Relaxed structures from a DFT study of interstitial Cu at the Lomer edge dislocation in Ge (Fd-3m)

They can include metastable forms and reference structures, such as a clean host or a free molecule. Learned potentials proposed many of the starting structures, and made any amorphous part.

The defect in the dipole's cell (CuGe560, net moment 1 μB), relaxed in r2SCAN:
561
Lattice="19.962 -20.1924 -2.0262 19.9653 20.1924 1.9898 0 0 16.0607" pbc="T T T"
Ge 28.503 -6.325 -0.062
Ge 30.512 -4.788 -0.051
Ge 33.636 -0.523 -0.058
Ge 20.07 -18.024 -0.015
Ge 22.17 -16.579 -0.021
Ge 18.207 -16.519 -0.01
Ge 20.491 -12.26 -0.017
Ge 24.498 -12.261 -0.028
Ge 16.581 -12.214 -0.009
Ge 12.654 -12.096 -0.005
Ge 14.655 -10.769 -0.009
Ge 18.552 -10.794 -0.014
Ge 22.495 -10.811 -0.024
Ge 26.562 -10.835 -0.034
Ge 8.644 -6.777 -0.005
Ge 12.633 -6.775 -0.008
Ge 16.502 -6.612 -0.012
Ge 20.368 -6.494 -0.022
Ge 24.39 -6.455 -0.035
Ge 32.626 -6.27 -0.027
Ge 10.637 -5.475 -0.007
Ge 6.783 -5.267 -0.005
Ge 14.494 -5.266 -0.01
Ge 18.332 -5.056 -0.016
Ge 22.3 -5.032 -0.022
Ge 26.347 -4.958 -0.032
Ge 34.826 -4.951 -0.039
Ge 9.397 -1.309 -0.008
Ge 11.886 -1.31 -0.009
Ge 5.651 -0.817 -0.004
Ge 15.633 -0.816 -0.016
Ge 1.638 -0.739 -0.002
Ge 19.654 -0.741 -0.018
Ge 23.675 -0.69 -0.025
Ge 37.55 -0.689 -0.038
Ge 27.733 -0.575 -0.014
Cu 31.34 -1.175 0.982
Ge 30.293 -3.15 1.844
Ge 19.719 -19.431 1.995
Ge 18.374 -15.111 2.001
Ge 22.343 -15.146 1.988
Ge 20.405 -13.682 1.992
Ge 24.429 -13.726 1.981
Ge 16.517 -13.583 2
Ge 10.64 -9.435 2.003
Ge 14.653 -9.429 1.999
Ge 18.548 -9.4 1.995
Ge 22.488 -9.362 1.985
Ge 26.557 -9.331 1.975
Ge 30.598 -9.311 1.97
Ge 8.629 -8.108 2.003
Ge 12.649 -8.106 2
Ge 16.575 -7.982 1.997
Ge 20.473 -7.917 1.989
Ge 24.483 -7.911 1.98
Ge 28.563 -7.808 1.966
Ge 10.639 -4.174 2.001
Ge 6.878 -3.907 2.003
Ge 14.403 -3.906 1.999
Ge 18.13 -3.64 1.991
Ge 22.069 -3.603 1.987
Ge 26.087 -3.512 1.979
Ge 35.121 -3.524 1.977
Ge 8.872 -2.596 2
Ge 12.407 -2.599 2
Ge 5.211 -2.215 2.004
Ge 16.069 -2.214 1.993
Ge 19.992 -2.15 1.991
Ge 23.957 -2.11 1.984
Ge 37.244 -2.1 1.978
Ge 28.001 -2.008 1.99
Ge 33.386 -1.83 2.029
Ge 8.281 1.98 2
Ge 13.006 1.98 1.993
Ge 4.122 2.122 2.006
Ge 17.17 2.121 1.99
Ge 21.189 2.163 1.989
Ge 25.136 2.22 1.989
Ge 36.113 2.263 2.001
Ge 28.849 2.576 2.007
Ge 32.393 2.585 2.007
Ge 10.642 3.253 1.995
Ge 6.313 3.508 1.999
Ge 14.975 3.506 1.993
Ge 19.086 3.609 1.991
Ge 23.07 3.645 1.991
Ge 26.837 3.882 1.988
Ge 34.391 3.903 1.988
Ge 30.616 4.156 1.988
Ge 8.617 7.844 1.993
Ge 12.665 7.845 1.991
Ge 16.747 7.932 1.991
Ge 20.763 7.922 1.99
Ge 24.67 7.971 1.988
Ge 28.597 8.092 1.988
Ge 10.639 9.355 1.99
Ge 14.678 9.361 1.99
Ge 18.754 9.374 1.991
Ge 22.698 9.394 1.988
Ge 26.594 9.417 1.988
Ge 30.607 9.421 1.985
Ge 24.739 13.579 1.986
Ge 16.834 13.741 1.991
Ge 20.868 13.699 1.99
Ge 22.907 15.135 1.989
Ge 18.931 15.162 1.993
Ge 32.638 -6.239 3.944
Ge 30.571 -4.664 3.901
Ge 20.069 -18.022 4.003
Ge 22.168 -16.579 3.996
Ge 18.209 -16.514 4.018
Ge 20.491 -12.26 4.001
Ge 24.499 -12.26 3.989
Ge 16.581 -12.213 4.008
Ge 12.653 -12.095 4.011
Ge 14.654 -10.769 4.008
Ge 18.552 -10.793 4.003
Ge 22.496 -10.811 3.993
Ge 26.563 -10.833 3.983
Ge 8.646 -6.779 4.012
Ge 12.633 -6.777 4.009
Ge 16.503 -6.613 4.006
Ge 20.37 -6.494 3.999
Ge 24.396 -6.452 3.993
Ge 28.545 -6.256 3.953
Ge 10.638 -5.476 4.009
Ge 6.785 -5.268 4.011
Ge 14.494 -5.267 4.007
Ge 18.333 -5.056 4
Ge 22.303 -5.031 3.995
Ge 26.352 -4.95 3.985
Ge 34.846 -4.952 3.987
Ge 9.397 -1.309 4.008
Ge 11.886 -1.31 4.007
Ge 5.65 -0.817 4.013
Ge 15.635 -0.816 4.001
Ge 1.635 -0.737 4.018
Ge 19.658 -0.74 4
Ge 23.687 -0.688 3.996
Ge 37.542 -0.678 3.991
Ge 27.769 -0.557 3.99
Ge 33.54 -0.472 4.044
Ge 7.873 0.563 4.009
Ge 13.412 0.563 4.002
Ge 3.781 0.705 4.015
Ge 17.508 0.703 3.999
Ge 21.541 0.755 3.997
Ge 25.566 0.827 4
Ge 35.714 0.89 4.03
Ge 29.37 1.264 3.996
Ge 31.879 1.287 4.002
Ge 10.643 4.79 4.002
Ge 6.441 4.971 4.007
Ge 14.847 4.97 4
Ge 18.91 5.044 3.998
Ge 22.891 5.06 3.998
Ge 26.751 5.251 3.994
Ge 34.472 5.262 3.998
Ge 30.612 5.462 3.995
Ge 8.594 6.325 4.002
Ge 12.691 6.325 4
Ge 16.82 6.465 3.999
Ge 20.855 6.496 3.998
Ge 24.738 6.599 3.995
Ge 28.613 6.76 3.995
Ge 32.605 6.766 3.994
Ge 18.757 10.826 3.999
Ge 22.698 10.79 3.995
Ge 26.594 10.758 3.995
Ge 14.678 10.869 3.997
Ge 24.671 12.208 3.995
Ge 16.757 12.278 4
Ge 20.771 12.272 3.997
Ge 12.662 12.392 3.994
Ge 19.171 16.595 4.001
Ge 23.114 16.552 3.997
Ge 21.253 18.048 3.999
Ge 19.699 -19.436 6.007
Ge 18.375 -15.109 6.022
Ge 22.342 -15.145 6.003
Ge 20.407 -13.68 6.012
Ge 24.429 -13.725 5.996
Ge 16.516 -13.583 6.017
Ge 10.64 -9.437 6.021
Ge 14.651 -9.432 6.017
Ge 18.546 -9.402 6.014
Ge 22.49 -9.362 6.001
Ge 26.567 -9.32 5.983
Ge 30.604 -9.301 5.977
Ge 8.63 -8.11 6.02
Ge 12.648 -8.108 6.017
Ge 16.574 -7.984 6.014
Ge 20.472 -7.92 6.007
Ge 24.485 -7.913 5.998
Ge 28.577 -7.788 5.965
Ge 10.641 -4.173 6.015
Ge 6.872 -3.906 6.018
Ge 14.412 -3.905 6.014
Ge 18.155 -3.638 6.007
Ge 22.131 -3.596 6.002
Ge 26.243 -3.486 5.992
Ge 34.976 -3.483 5.99
Ge 30.605 -3.193 5.959
Ge 8.87 -2.597 6.015
Ge 12.412 -2.599 6.015
Ge 5.2 -2.216 6.019
Ge 16.084 -2.214 6.008
Ge 20.028 -2.149 6.006
Ge 24.044 -2.106 6.002
Ge 37.173 -2.102 5.991
Ge 28.211 -1.958 5.996
Ge 33.017 -1.947 5.99
Ge 8.281 1.98 6.016
Ge 13.007 1.979 6.009
Ge 4.121 2.123 6.023
Ge 17.171 2.121 6.006
Ge 21.189 2.163 6.005
Ge 25.138 2.223 6.006
Ge 36.12 2.265 6.028
Ge 28.844 2.575 5.998
Ge 32.388 2.591 6.007
Ge 10.642 3.253 6.011
Ge 6.312 3.508 6.016
Ge 14.975 3.506 6.008
Ge 19.087 3.609 6.006
Ge 23.07 3.645 6.007
Ge 26.838 3.886 5.999
Ge 34.392 3.9 6.005
Ge 30.61 4.159 6.001
Ge 8.619 7.846 6.009
Ge 12.665 7.847 6.006
Ge 16.747 7.933 6.006
Ge 20.763 7.923 6.005
Ge 24.67 7.972 6.002
Ge 28.597 8.092 6.003
Ge 10.64 9.359 6.004
Ge 14.678 9.363 6.004
Ge 18.754 9.375 6.007
Ge 22.698 9.395 6.003
Ge 26.594 9.417 6.003
Ge 30.605 9.421 6.001
Ge 24.743 13.577 6.004
Ge 16.847 13.739 6.012
Ge 20.873 13.697 6.008
Ge 22.911 15.133 6.004
Ge 18.939 15.162 6.008
Ge 20.06 -18.028 8.013
Ge 22.161 -16.583 8.008
Ge 18.183 -16.54 8.017
Ge 20.496 -12.253 8.014
Ge 24.503 -12.255 8.001
Ge 16.575 -12.218 8.028
Ge 12.649 -12.102 8.031
Ge 14.651 -10.773 8.026
Ge 18.549 -10.797 8.022
Ge 22.499 -10.807 8.009
Ge 26.57 -10.826 7.993
Ge 8.646 -6.777 8.027
Ge 12.635 -6.775 8.023
Ge 16.508 -6.61 8.02
Ge 20.381 -6.49 8.012
Ge 24.415 -6.444 8.003
Ge 28.554 -6.284 7.983
Ge 32.659 -6.283 7.986
Ge 10.639 -5.475 8.023
Ge 6.783 -5.268 8.025
Ge 14.498 -5.266 8.021
Ge 18.341 -5.056 8.014
Ge 22.319 -5.03 8.009
Ge 26.386 -4.947 7.998
Ge 34.828 -4.948 7.993
Ge 30.609 -4.746 7.969
Ge 9.396 -1.309 8.022
Ge 11.887 -1.309 8.022
Ge 5.643 -0.819 8.027
Ge 15.641 -0.817 8.015
Ge 1.619 -0.741 8.03
Ge 19.669 -0.741 8.014
Ge 23.708 -0.689 8.01
Ge 37.512 -0.685 7.999
Ge 27.811 -0.551 8.008
Ge 33.413 -0.545 8.007
Ge 7.869 0.562 8.024
Ge 13.415 0.562 8.016
Ge 3.772 0.702 8.028
Ge 17.514 0.702 8.013
Ge 21.552 0.753 8.011
Ge 25.585 0.825 8.011
Ge 35.642 0.837 8.006
Ge 29.365 1.299 8.013
Ge 31.859 1.303 8.013
Ge 10.644 4.791 8.018
Ge 6.441 4.972 8.023
Ge 14.847 4.971 8.015
Ge 18.91 5.044 8.013
Ge 22.892 5.061 8.013
Ge 26.749 5.252 8.007
Ge 34.47 5.264 8.01
Ge 30.608 5.462 8.01
Ge 8.595 6.326 8.017
Ge 12.691 6.326 8.014
Ge 16.82 6.465 8.013
Ge 20.855 6.496 8.014
Ge 24.738 6.6 8.009
Ge 28.611 6.761 8.012
Ge 32.602 6.766 8.009
Ge 18.76 10.824 8.016
Ge 22.701 10.787 8.013
Ge 26.596 10.754 8.014
Ge 14.674 10.879 8.003
Ge 24.674 12.205 8.012
Ge 16.762 12.276 8.016
Ge 20.774 12.269 8.014
Ge 12.66 12.416 7.987
Ge 19.121 16.596 8.016
Ge 23.095 16.552 8.012
Ge 21.223 18.043 8.012
Ge 19.699 -19.435 10.02
Ge 18.374 -15.11 10.012
Ge 22.341 -15.148 10.013
Ge 20.405 -13.682 10.013
Ge 24.427 -13.729 10.005
Ge 16.507 -13.594 10.036
Ge 10.641 -9.434 10.034
Ge 14.653 -9.429 10.03
Ge 18.55 -9.399 10.025
Ge 22.495 -9.358 10.015
Ge 26.567 -9.327 10.003
Ge 30.606 -9.313 10
Ge 8.63 -8.108 10.035
Ge 12.649 -8.106 10.031
Ge 16.577 -7.982 10.027
Ge 20.477 -7.917 10.02
Ge 24.493 -7.908 10.01
Ge 28.579 -7.804 9.994
Ge 10.64 -4.173 10.03
Ge 6.87 -3.905 10.032
Ge 14.413 -3.904 10.028
Ge 18.158 -3.638 10.021
Ge 22.137 -3.597 10.016
Ge 26.253 -3.49 10.009
Ge 34.963 -3.491 10.003
Ge 30.606 -3.226 9.991
Ge 8.869 -2.597 10.03
Ge 12.412 -2.598 10.03
Ge 5.196 -2.217 10.034
Ge 16.086 -2.215 10.023
Ge 20.032 -2.15 10.021
Ge 24.052 -2.108 10.016
Ge 37.16 -2.107 10.002
Ge 28.224 -1.969 10.011
Ge 32.991 -1.968 10.007
Ge 8.278 1.979 10.03
Ge 13.008 1.979 10.023
Ge 4.115 2.121 10.035
Ge 17.173 2.121 10.02
Ge 21.192 2.162 10.018
Ge 25.145 2.22 10.018
Ge 36.076 2.23 10.012
Ge 28.835 2.59 10.019
Ge 32.384 2.592 10.021
Ge 10.642 3.252 10.025
Ge 6.309 3.506 10.029
Ge 14.976 3.506 10.023
Ge 19.088 3.609 10.02
Ge 23.073 3.643 10.02
Ge 26.832 3.894 10.019
Ge 34.384 3.901 10.019
Ge 30.609 4.162 10.021
Ge 8.621 7.849 10.021
Ge 12.666 7.849 10.019
Ge 16.745 7.936 10.018
Ge 20.764 7.922 10.021
Ge 24.673 7.967 10.022
Ge 28.6 8.084 10.025
Ge 10.643 9.364 10.014
Ge 14.676 9.369 10.013
Ge 18.756 9.374 10.022
Ge 22.701 9.391 10.02
Ge 26.597 9.412 10.023
Ge 30.605 9.418 10.019
Ge 24.74 13.579 10.018
Ge 16.837 13.745 10.022
Ge 20.868 13.699 10.021
Ge 22.906 15.133 10.019
Ge 18.929 15.161 10.021
Ge 20.068 -18.024 12.024
Ge 22.168 -16.58 12.022
Ge 18.212 -16.511 12.018
Ge 20.489 -12.262 12.024
Ge 24.496 -12.265 12.012
Ge 16.58 -12.215 12.036
Ge 12.652 -12.096 12.042
Ge 14.654 -10.77 12.037
Ge 18.551 -10.795 12.031
Ge 22.494 -10.814 12.018
Ge 26.559 -10.843 12.004
Ge 8.645 -6.777 12.041
Ge 12.635 -6.774 12.037
Ge 16.508 -6.61 12.034
Ge 20.379 -6.49 12.026
Ge 24.412 -6.446 12.018
Ge 28.549 -6.292 12.007
Ge 32.657 -6.289 12.007
Ge 10.639 -5.474 12.038
Ge 6.783 -5.267 12.04
Ge 14.498 -5.266 12.036
Ge 18.341 -5.056 12.03
Ge 22.318 -5.031 12.024
Ge 26.384 -4.951 12.016
Ge 34.826 -4.953 12.008
Ge 30.606 -4.754 12.004
Ge 9.396 -1.309 12.037
Ge 11.886 -1.309 12.037
Ge 5.643 -0.818 12.041
Ge 15.64 -0.817 12.03
Ge 1.618 -0.741 12.044
Ge 19.668 -0.742 12.028
Ge 23.705 -0.691 12.023
Ge 37.513 -0.687 12.008
Ge 27.809 -0.56 12.022
Ge 33.41 -0.556 12.017
Ge 7.868 0.562 12.038
Ge 13.414 0.562 12.031
Ge 3.771 0.702 12.043
Ge 17.513 0.702 12.028
Ge 21.551 0.753 12.025
Ge 25.583 0.821 12.024
Ge 35.641 0.831 12.015
Ge 29.359 1.292 12.023
Ge 31.852 1.287 12.019
Ge 10.643 4.791 12.03
Ge 6.441 4.971 12.034
Ge 14.846 4.971 12.029
Ge 18.909 5.045 12.026
Ge 22.891 5.06 12.026
Ge 26.753 5.243 12.036
Ge 34.458 5.247 12.036
Ge 30.612 5.441 12.043
Ge 8.595 6.326 12.029
Ge 12.691 6.326 12.027
Ge 16.818 6.468 12.027
Ge 20.855 6.496 12.028
Ge 24.741 6.594 12.031
Ge 28.617 6.749 12.036
Ge 32.599 6.758 12.03
Ge 18.758 10.826 12.029
Ge 22.699 10.788 12.026
Ge 26.594 10.758 12.027
Ge 14.682 10.866 12.026
Ge 24.671 12.207 12.025
Ge 16.758 12.279 12.029
Ge 20.771 12.271 12.028
Ge 12.67 12.387 12.022
Ge 19.113 16.596 12.029
Ge 23.09 16.552 12.027
Ge 21.216 18.043 12.027
Ge 19.723 -19.431 14.035
Ge 18.373 -15.113 14.038
Ge 22.342 -15.147 14.031
Ge 20.405 -13.683 14.034
Ge 24.428 -13.727 14.024
Ge 16.516 -13.586 14.043
Ge 10.64 -9.434 14.049
Ge 14.652 -9.43 14.044
Ge 18.546 -9.401 14.038
Ge 22.485 -9.366 14.025
Ge 26.549 -9.346 14.008
Ge 30.598 -9.315 14.017
Ge 8.629 -8.108 14.049
Ge 12.649 -8.106 14.045
Ge 16.574 -7.982 14.041
Ge 20.471 -7.92 14.033
Ge 24.48 -7.919 14.02
Ge 28.552 -7.833 14.001
Ge 10.64 -4.173 14.046
Ge 6.871 -3.905 14.047
Ge 14.411 -3.905 14.043
Ge 18.153 -3.638 14.036
Ge 22.128 -3.598 14.031
Ge 26.236 -3.493 14.024
Ge 34.981 -3.493 14.016
Ge 30.585 -3.227 14.03
Ge 8.87 -2.596 14.045
Ge 12.411 -2.598 14.044
Ge 5.199 -2.215 14.049
Ge 16.082 -2.214 14.038
Ge 20.026 -2.149 14.036
Ge 24.04 -2.107 14.03
Ge 37.173 -2.103 14.015
Ge 28.204 -1.967 14.034
Ge 33.02 -1.962 14.037
Ge 8.28 1.98 14.044
Ge 13.007 1.98 14.037
Ge 4.12 2.122 14.048
Ge 17.17 2.121 14.034
Ge 21.187 2.163 14.031
Ge 25.133 2.219 14.03
Ge 36.124 2.265 13.989
Ge 10.642 3.254 14.039
Ge 6.312 3.509 14.043
Ge 14.974 3.507 14.037
Ge 19.085 3.61 14.034
Ge 23.068 3.645 14.033
Ge 26.841 3.873 14.045
Ge 34.373 3.873 14.045
Ge 8.619 7.843 14.037
Ge 12.666 7.844 14.036
Ge 16.746 7.933 14.036
Ge 20.763 7.922 14.035
Ge 24.67 7.971 14.035
Ge 28.597 8.091 14.035
Ge 10.642 9.355 14.035
Ge 14.677 9.362 14.037
Ge 18.754 9.374 14.036
Ge 22.698 9.393 14.034
Ge 26.594 9.416 14.034
Ge 30.606 9.421 14.032
Ge 24.739 13.579 14.032
Ge 16.837 13.743 14.038
Ge 20.867 13.699 14.036
Ge 22.905 15.134 14.034
Ge 18.929 15.161 14.036
Ge 32.373 2.536 14.051
Ge 28.847 2.551 14.053
Ge 30.614 4.132 14.058
Ge 13.411 0.563 16.046
Ge 17.506 0.703 16.043
Ge 21.535 0.755 16.039
Ge 25.549 0.828 16.036
Ge 35.76 0.921 16.012
Ge 10.643 4.79 16.047
Ge 14.847 4.97 16.045
Ge 18.91 5.043 16.043
Ge 22.892 5.058 16.042
Ge 26.752 5.248 16.044
Ge 34.471 5.257 16.037
Ge 30.612 5.461 16.046
Ge 8.594 6.324 16.046
Ge 12.691 6.325 16.045
Ge 16.82 6.464 16.044
Ge 20.855 6.495 16.043
Ge 24.739 6.597 16.042
Ge 28.613 6.759 16.042
Ge 32.606 6.764 16.039
Ge 18.757 10.825 16.044
Ge 22.699 10.789 16.041
Ge 26.594 10.758 16.041
Ge 14.675 10.869 16.045
Ge 24.671 12.207 16.04
Ge 16.757 12.277 16.044
Ge 20.771 12.271 16.042
Ge 12.66 12.395 16.049
Ge 19.121 16.594 16.046
Ge 23.094 16.552 16.042
Ge 21.222 18.044 16.042
Ge 7.873 0.564 16.053
Ge 3.782 0.706 16.057
Ge 29.341 1.236 16.083
Ge 31.875 1.23 16.099
Ge 6.441 4.97 16.051
